Relaxed crystal structures

CuInO (P4/nmm), relaxed in r2SCAN:
{"group": "P4/nmm", "origin": 2, "cell": {"a": 3.289, "c": 7.283}, "sites": [["Cu", "2a", 0.75, 0.25, 0], ["In", "2c", 0.25, 0.25, 0.3163], ["O", "2c", 0.25, 0.25, 0.6127]]}

CuInO (I4/mmm), relaxed in r2SCAN:
{"group": "I4/mmm", "cell": {"a": 8.434, "c": 5.479}, "sites": [["Cu", "8h", 0.1573, 0.1573, 0], ["O", "8i", 0.314, 0, 0], ["In", "8j", 0.2225, 0.5, 0]]}

CuInO (P-3), relaxed in r2SCAN:
{"group": "P-3", "cell": {"a": 5.405, "c": 19.992}, "sites": [["In", "2d", "1/3", "2/3", 0.016], ["In", "2c", 0, 0, 0.1088], ["In", "2d", "2/3", "1/3", 0.1399], ["In", "2d", "1/3", "2/3", 0.2273], ["O", "6g", 0.3688, 0.3341, 0.0623], ["O", "6g", 0.2969, 0.005, 0.1865], ["In", "2c", 0, 0, 0.2739], ["Cu", "6g", 0.4928, -0.0244, 0.3415], ["In", "2d", "2/3", "1/3", 0.4406], ["Cu", "6g", 0.1635, 0.328, 0.4477]]}

CuInO (P-3), relaxed in r2SCAN:
{"group": "P-3", "cell": {"a": 5.456, "c": 37.9}, "sites": [["In", "2d", "1/3", "2/3", 0.0088], ["In", "2c", 0, 0, 0.0557], ["In", "2d", "2/3", "1/3", 0.0737], ["In", "2d", "1/3", "2/3", 0.1199], ["In", "2c", 0, 0, 0.1384], ["In", "2d", "2/3", "1/3", 0.1877], ["In", "2d", "1/3", "2/3", 0.2009], ["O", "6g", 0.3701, 0.3339, 0.0325], ["O", "6g", 0.2963, 0.0002, 0.0973], ["O", "6g", 0.0319, 0.6633, 0.1621], ["O", "6g", 0.9714, 0.3426, 0.2288], ["In", "2c", 0, 0, 0.2546], ["In", "2d", "2/3", "1/3", 0.2736], ["In", "2d", "1/3", "2/3", 0.284], ["Cu", "2c", 0, 0, 0.329], ["Cu", "6g", 0.5164, 0.0134, 0.3358], ["In", "2d", "2/3", "1/3", 0.3932], ["Cu", "6g", 0.152, 0.3111, 0.3858], ["In", "2d", "1/3", "2/3", 0.4419], ["Cu", "6g", 0.8425, 0.6844, 0.4472], ["Cu", "1b", 0, 0, 0.5], ["Cu", "3f", 0.5, 0, 0.5]]}

CuInO (P3), relaxed in r2SCAN:
{"group": "P3", "cell": {"a": 5.481, "c": 37.308}, "sites": [["In", "1b", "1/3", "2/3", 0.0087], ["In", "1a", 0, 0, 0.056], ["In", "1c", "2/3", "1/3", 0.0742], ["In", "1b", "1/3", "2/3", 0.121], ["In", "1a", 0, 0, 0.1399], ["In", "1c", "2/3", "1/3", 0.1857], ["In", "1b", "1/3", "2/3", 0.2051], ["In", "1c", "2/3", "1/3", 0.9906], ["In", "1a", 0, 0, 0.9436], ["In", "1b", "1/3", "2/3", 0.9249], ["In", "1c", "2/3", "1/3", 0.879], ["In", "1a", 0, 0, 0.8595], ["In", "1b", "1/3", "2/3", 0.8083], ["In", "1c", "2/3", "1/3", 0.798], ["O", "3d", 0.3701, 0.3341, 0.0328], ["O", "3d", 0.2973, 0.0018, 0.0984], ["O", "3d", 0.0379, 0.6668, 0.1637], ["O", "3d", 0.9652, 0.3261, 0.2292], ["O", "3d", 0.6298, 0.6666, 0.9673], ["O", "3d", 0.7051, 0.0013, 0.902], ["O", "3d", 0.9732, 0.342, 0.8368], ["O", "3d", 0.0175, 0.6619, 0.7705], ["In", "1a", 0, 0, 0.2585], ["In", "1c", "2/3", "1/3", 0.2674], ["In", "1b", "1/3", "2/3", 0.3231], ["Cu", "3d", 0.8373, 0.6684, 0.323], ["In", "1a", 0, 0, 0.3823], ["Cu", "3d", 0.5115, 0.0254, 0.3807], ["In", "1b", "1/3", "2/3", 0.4379], ["Cu", "3d", 0.8219, 0.6426, 0.4388], ["In", "1a", 0, 0, 0.4959], ["Cu", "3d", 0.5109, 0.0216, 0.496], ["In", "1b", "1/3", "2/3", 0.5534], ["Cu", "3d", 0.8222, 0.6459, 0.5534], ["In", "1a", 0, 0, 0.6117], ["Cu", "3d", 0.5146, 0.0255, 0.6105], ["In", "1b", "1/3", "2/3", 0.6653], ["Cu", "3d", 0.8194, 0.6537, 0.6699], ["In", "1a", 0, 0, 0.7422], ["Cu", "3d", 0.5124, 0.0068, 0.7217]]}

CuInO (P3), relaxed in r2SCAN:
{"group": "P3", "cell": {"a": 5.476, "c": 37.715}, "sites": [["In", "1b", "1/3", "2/3", 0.009], ["In", "1a", 0, 0, 0.0556], ["In", "1c", "2/3", "1/3", 0.0741], ["In", "1b", "1/3", "2/3", 0.1196], ["In", "1a", 0, 0, 0.1389], ["In", "1c", "2/3", "1/3", 0.1896], ["In", "1b", "1/3", "2/3", 0.1998], ["In", "1c", "2/3", "1/3", 0.9912], ["In", "1a", 0, 0, 0.9445], ["In", "1b", "1/3", "2/3", 0.9261], ["In", "1c", "2/3", "1/3", 0.8806], ["In", "1a", 0, 0, 0.8613], ["In", "1b", "1/3", "2/3", 0.8106], ["In", "1c", "2/3", "1/3", 0.8004], ["O", "3d", 0.3704, 0.334, 0.0325], ["O", "3d", 0.2952, -0.0007, 0.0971], ["O", "3d", 0.027, 0.6584, 0.1617], ["O", "3d", 0.9821, 0.3375, 0.2271], ["O", "3d", 0.6296, 0.666, 0.9677], ["O", "3d", 0.7048, 0.0007, 0.9031], ["O", "3d", 0.973, 0.3416, 0.8386], ["O", "3d", 0.0178, 0.6624, 0.773], ["In", "1a", 0, 0, 0.2552], ["Cu", "3d", 0.4866, -0.0085, 0.2753], ["In", "1c", "2/3", "1/3", 0.3307], ["Cu", "3d", 0.1822, 0.3498, 0.3266], ["In", "1a", 0, 0, 0.3849], ["Cu", "3d", 0.4884, -0.0196, 0.3855], ["In", "1b", "1/3", "2/3", 0.4455], ["In", "1c", "2/3", "1/3", 0.4421], ["In", "1a", 0, 0, 0.5005], ["Cu", "3d", 0.507, 0.0138, 0.5021], ["In", "1b", "1/3", "2/3", 0.5598], ["Cu", "3d", 0.8211, 0.6436, 0.5585], ["In", "1a", 0, 0, 0.616], ["Cu", "3d", 0.5156, 0.0276, 0.6155], ["In", "1b", "1/3", "2/3", 0.6692], ["Cu", "3d", 0.82, 0.6545, 0.6739], ["In", "1a", 0, 0, 0.7451], ["Cu", "3d", 0.5121, 0.007, 0.7249]]}

Cu9In5 (P-6m2), relaxed in r2SCAN:
{"group": "P-6m2", "cell": {"a": 5.369, "c": 8.845}, "sites": [["In", "1c", "1/3", "2/3", 0], ["Cu", "3j", 0.8238, 0.1762, 0], ["In", "2g", 0, 0, 0.253], ["Cu", "6n", 0.5043, 0.4957, 0.2479], ["In", "1d", "1/3", "2/3", 0.5], ["In", "1f", "2/3", "1/3", 0.5]]}

CuInO (P3), relaxed in r2SCAN:
{"group": "P3", "cell": {"a": 5.412, "c": 39.057}, "sites": [["In", "1b", "1/3", "2/3", 0.0086], ["In", "1a", 0, 0, 0.0552], ["In", "1c", "2/3", "1/3", 0.0719], ["In", "1b", "1/3", "2/3", 0.1182], ["In", "1a", 0, 0, 0.1355], ["In", "1c", "2/3", "1/3", 0.1812], ["In", "1b", "1/3", "2/3", 0.1986], ["In", "1c", "2/3", "1/3", 0.9918], ["In", "1a", 0, 0, 0.9452], ["In", "1b", "1/3", "2/3", 0.9285], ["In", "1c", "2/3", "1/3", 0.8822], ["In", "1a", 0, 0, 0.8649], ["In", "1b", "1/3", "2/3", 0.8192], ["In", "1c", "2/3", "1/3", 0.8018], ["O", "3d", 0.3695, 0.3335, 0.0319], ["O", "3d", 0.2973, 0.0009, 0.0954], ["O", "3d", 0.037, 0.6664, 0.1587], ["O", "3d", 0.9649, 0.3264, 0.2221], ["O", "3d", 0.6305, 0.6665, 0.9684], ["O", "3d", 0.7027, 0.999, 0.905], ["O", "3d", 0.963, 0.3336, 0.8417], ["O", "3d", 0.0348, 0.6735, 0.7783], ["In", "1a", 0, 0, 0.2504], ["In", "1c", "2/3", "1/3", 0.2598], ["In", "1a", 0, 0, 0.7498], ["In", "1b", "1/3", "2/3", 0.7407], ["In", "1b", "1/3", "2/3", 0.31], ["Cu", "3d", 0.8426, 0.6795, 0.3126], ["Cu", "1a", 0, 0, 0.3658], ["Cu", "3d", 0.5077, 0.0193, 0.3653], ["In", "1b", "1/3", "2/3", 0.4212], ["Cu", "3d", 0.8347, 0.6679, 0.4177], ["In", "1a", 0, 0, 0.4751], ["In", "1c", "2/3", "1/3", 0.4747], ["In", "1b", "1/3", "2/3", 0.528], ["Cu", "3d", 0.8326, 0.6646, 0.5324], ["Cu", "1c", "2/3", "1/3", 0.5842], ["Cu", "3d", 0.1602, 0.3223, 0.5844], ["Cu", "1a", 0, 0, 0.6358], ["Cu", "3d", 0.496, 0.9888, 0.634], ["In", "1c", "2/3", "1/3", 0.6896], ["Cu", "3d", 0.1594, 0.3241, 0.6876]]}

CuInO (P1), relaxed in r2SCAN:
{"group": "P1", "cell": {"a": 5.42, "b": 5.454, "c": 41.48, "alpha": 89.95, "beta": 89.56, "gamma": 119.89}, "sites": [["In", "1a", 0.3333, 0.6667, 0.008], ["In", "1a", -0.0043, -0.003, 0.0511], ["In", "1a", 0.6614, 0.3312, 0.0673], ["In", "1a", 0.324, 0.6614, 0.1106], ["In", "1a", -0.0092, -0.0042, 0.1264], ["In", "1a", 0.653, 0.3252, 0.1703], ["In", "1a", 0.3165, 0.66, 0.1859], ["In", "1a", -0.0205, -0.016, 0.2257], ["In", "1a", 0.6481, 0.3376, 0.2487], ["In", "1a", 0.3712, 0.6775, 0.293], ["In", "1a", 0.0766, 0.0492, 0.2991], ["In", "1a", 0.6665, 0.3328, 0.9919], ["In", "1a", 0.0041, 0.0025, 0.9486], ["In", "1a", 0.3383, 0.6684, 0.9326], ["In", "1a", 0.6759, 0.338, 0.8896], ["In", "1a", 0.0092, 0.0042, 0.8731], ["In", "1a", 0.3466, 0.674, 0.8308], ["In", "1a", 0.681, 0.3397, 0.8139], ["In", "1a", 0.0194, 0.0095, 0.7651], ["In", "1a", 0.3527, 0.676, 0.7573], ["O", "1a", 0.3667, 0.332, 0.0296], ["O", "1a", 0.6639, 0.0353, 0.0296], ["O", "1a", 0.9608, 0.6288, 0.0296], ["O", "1a", 0.2907, -0.004, 0.0891], ["O", "1a", -0.0067, 0.2934, 0.089], ["O", "1a", 0.6962, 0.6994, 0.089], ["O", "1a", 0.0231, 0.6619, 0.1487], ["O", "1a", 0.3198, 0.363, 0.1486], ["O", "1a", 0.6197, 0.9575, 0.1487], ["O", "1a", 0.9504, 0.3313, 0.2088], ["O", "1a", 0.6442, 0.6162, 0.2078], ["O", "1a", 0.3616, 0.0332, 0.2078], ["O", "1a", 0.7355, 0.0142, 0.2668], ["O", "1a", 0.0375, 0.7187, 0.2656], ["O", "1a", 0.6331, 0.6673, 0.9701], ["O", "1a", 0.3361, 0.9645, 0.9702], ["O", "1a", 0.0387, 0.3707, 0.9701], ["O", "1a", 0.709, 0.0021, 0.9106], ["O", "1a", 0.008, 0.7076, 0.9106], ["O", "1a", 0.3026, 0.3006, 0.9107], ["O", "1a", 0.9747, 0.339, 0.8514], ["O", "1a", 0.6783, 0.6344, 0.8514], ["O", "1a", 0.3828, 0.0433, 0.8514], ["O", "1a", 0.0505, 0.6821, 0.792], ["O", "1a", 0.342, 0.3686, 0.7919], ["O", "1a", 0.6559, 0.9734, 0.792], ["In", "1a", 0.7268, 0.369, 0.3508], ["Cu", "1a", 0.224, 0.3679, 0.3511], ["Cu", "1a", 0.7349, 0.8708, 0.351], ["Cu", "1a", 0.2293, 0.8706, 0.3505], ["In", "1a", 0.3908, 0.7003, 0.4044], ["Cu", "1a", 0.9047, 0.7256, 0.4033], ["Cu", "1a", 0.3637, 0.1868, 0.4031], ["Cu", "1a", 0.9011, 0.187, 0.4033], ["In", "1a", 0.7193, 0.3665, 0.4537], ["Cu", "1a", 0.2107, 0.3502, 0.4567], ["Cu", "1a", 0.7337, 0.873, 0.4568], ["Cu", "1a", 0.2132, 0.8724, 0.4569], ["Cu", "1a", 0.3797, 0.6923, 0.5037], ["Cu", "1a", 0.8842, 0.7033, 0.5061], ["Cu", "1a", 0.3707, 0.1895, 0.506], ["Cu", "1a", 0.8825, 0.1891, 0.506], ["Cu", "1a", 0.041, 0.0244, 0.5543], ["Cu", "1a", 0.5354, 0.0133, 0.5519], ["Cu", "1a", 0.0491, 0.528, 0.5519], ["Cu", "1a", 0.537, 0.5275, 0.552], ["In", "1a", 0.6998, 0.35, 0.6043], ["Cu", "1a", 0.2085, 0.3675, 0.6012], ["Cu", "1a", 0.6867, 0.8437, 0.6012], ["Cu", "1a", 0.2074, 0.844, 0.6012], ["In", "1a", 0.0311, 0.018, 0.6533], ["Cu", "1a", 0.5182, -0.0096, 0.6549], ["Cu", "1a", 0.0552, 0.5313, 0.6548], ["Cu", "1a", 0.5177, 0.5297, 0.6548], ["In", "1a", 0.6914, 0.3463, 0.7071], ["Cu", "1a", 0.1884, 0.3457, 0.707], ["Cu", "1a", 0.6935, 0.845, 0.7072], ["Cu", "1a", 0.1931, 0.8501, 0.7072]]}

CuInO (Cc), relaxed in r2SCAN:
{"group": "Cc", "cell": {"a": 41.928, "b": 5.562, "c": 5.696, "beta": 91.05}, "sites": [["Cu", "4a", 0, 0.0046, 0], ["Cu", "4a", 0.0034, 0.4953, 0.0006], ["Cu", "4a", 0.0366, 0.2351, 0.7499], ["Cu", "4a", 0.3975, 0.2642, 0.2313], ["Cu", "4a", 0.4308, 0.0042, 0.4905], ["Cu", "4a", 0.4342, 0.4955, 0.4909], ["Cu", "4a", 0.4671, 0.2382, 0.2413], ["Cu", "4a", 0.4671, 0.238, 0.7497], ["In", "4a", 0.0476, 0.2457, 0.2646], ["In", "4a", 0.0957, 0.269, 0.8122], ["In", "4a", 0.1497, 0.2421, 0.231], ["In", "4a", 0.191, 0.2542, 0.7837], ["In", "4a", 0.2449, 0.2451, 0.1989], ["In", "4a", 0.2864, 0.2576, 0.7565], ["In", "4a", 0.3382, 0.2301, 0.2673], ["In", "4a", 0.3866, 0.2548, 0.7399], ["O", "4a", 0.1016, 0.3603, 0.1966], ["O", "4a", 0.1416, 0.1111, 0.8633], ["O", "4a", 0.1698, 0.455, 0.5064], ["O", "4a", 0.1983, 0.0991, 0.1454], ["O", "4a", 0.2378, 0.4012, 0.8369], ["O", "4a", 0.266, 0.0447, 0.4748], ["O", "4a", 0.295, 0.3831, 0.1232], ["O", "4a", 0.3325, 0.1452, 0.6527]]}

CuInO (Pc), relaxed in r2SCAN:
{"group": "Pc", "cell": {"a": 28.767, "b": 5.526, "c": 5.679, "beta": 91.33}, "sites": [["Cu", "2a", 0, 0.0025, 0], ["Cu", "2a", 0.0032, 0.4974, 0.0007], ["Cu", "2a", 0.0536, 0.2376, 0.753], ["In", "2a", 0.0697, 0.2485, 0.266], ["In", "2a", 0.1402, 0.2662, 0.8164], ["In", "2a", 0.2191, 0.2438, 0.237], ["In", "2a", 0.2796, 0.2528, 0.7919], ["In", "2a", 0.3588, 0.2499, 0.2067], ["In", "2a", 0.4198, 0.7506, 0.2626], ["In", "2a", 0.4986, 0.7461, 0.6783], ["In", "2a", 0.5597, 0.7565, 0.2382], ["In", "2a", 0.6351, 0.7324, 0.7508], ["In", "2a", 0.7068, 0.751, 0.2216], ["O", "2a", 0.1487, 0.3609, 0.2011], ["O", "2a", 0.2074, 0.1107, 0.8695], ["O", "2a", 0.2484, 0.4547, 0.5144], ["O", "2a", 0.2905, 0.1018, 0.1554], ["O", "2a", 0.3477, 0.3974, 0.8435], ["O", "2a", 0.3894, 0.0446, 0.4843], ["O", "2a", 0.4307, 0.6018, 0.625], ["O", "2a", 0.4883, 0.8988, 0.3151], ["O", "2a", 0.5298, 0.5454, 0.955], ["O", "2a", 0.572, 0.8832, 0.6047], ["O", "2a", 0.6273, 0.646, 0.1369], ["Cu", "2a", 0.7218, 0.7624, 0.715], ["Cu", "2a", 0.7733, 0.5026, 0.9749], ["Cu", "2a", 0.7763, 0.9973, 0.9751], ["In", "2a", 0.8358, 0.7451, 0.7299], ["Cu", "2a", 0.8411, 0.752, 0.2311], ["Cu", "2a", 0.8991, 0.0005, 0.9879], ["Cu", "2a", 0.8986, 0.4996, 0.9878], ["Cu", "2a", 0.9509, 0.745, 0.2427], ["Cu", "2a", 0.9491, 0.7462, 0.7451]]}
